Monoclinic Ca4Pd4ZnCd from first principles

Ca4Pd4ZnCd was built from Ca2Pd2Zn (Immm; itself a constructed crystal) by replacing 50% of the Zn by Ag in an ordered pattern, then replacing Ag by Cd.

We optimised the atoms and lattice with plane-wave r2SCAN in our DFT code, keeping the symmetry. For comparison we relaxed it with PBEsol (our DFT code) and the machine-learned potential PET-OMat-S.

Computing times, on virtual CPUs of a shared Intel Xeon server
Method | k-points | One run
r2SCAN (our DFT code) | 7×7×5 | 3.7 min on 2 CPUs
PBEsol (our DFT code) | 7×7×5 | 3.4 min on 1 CPU
MS0 (VASP) | 7×7×5 | not given
r2SCAN+SOC (our DFT code) | 7×7×5 | 3.9 min on 6 CPUs
PET-OMat-S | n/a | under 1 s on 1 CPU
One run is the wall time to compute the 10-atom cell from scratch, at fixed geometry with those k-points, plus any analysis of its bands, orbitals and charges, which differs between methods.

The density of states is a broadened average over interpolated bands, and can be 20% or more from the value at the Fermi level itself.

Property | Method and value
Formation energy (eV/atom) | r2SCAN gives −0.690, PBEsol gives −0.649, PET-OMat-S gives −0.677
Volume per atom (Å³) | r2SCAN gives 21.94, PBEsol gives 21.37, PET-OMat-S gives 22.62
Bulk modulus (GPa) | PBEsol gives 69, PET-OMat-S gives 59
Density of states at E_F (states/eV per atom) | r2SCAN gives 0.40, PBEsol gives 0.41
Shear modulus (GPa) | PBEsol gives 29, PET-OMat-S gives 24
Debye temperature from elasticity (K) | PBEsol gives 264, PET-OMat-S gives 245

It has no band gap in r2SCAN.

At 0 K, r2SCAN finds no imaginary vibration at the zone centre.

The crystal is monoclinic (C2/m). Its primitive cell in extended XYZ format, in Å:
10
Lattice="-2.1726 2.8945 -4.3554 2.1726 -2.8945 -4.3554 -4.3514 -5.7937 0" pbc="T T T"
Ca -0.023 0.002 -6.099
Ca -2.153 -2.898 -1.744
Ca -0.023 0.002 -2.611
Ca -2.153 -2.898 -6.967
Cd -4.35 -2.898 -4.355
Zn -0.002 -2.896 -4.355
Pd -2.28 -7.164 -4.355
Pd -2.075 -1.38 -4.355
Pd -2.075 -4.421 -4.355
Pd -2.273 1.378 -4.355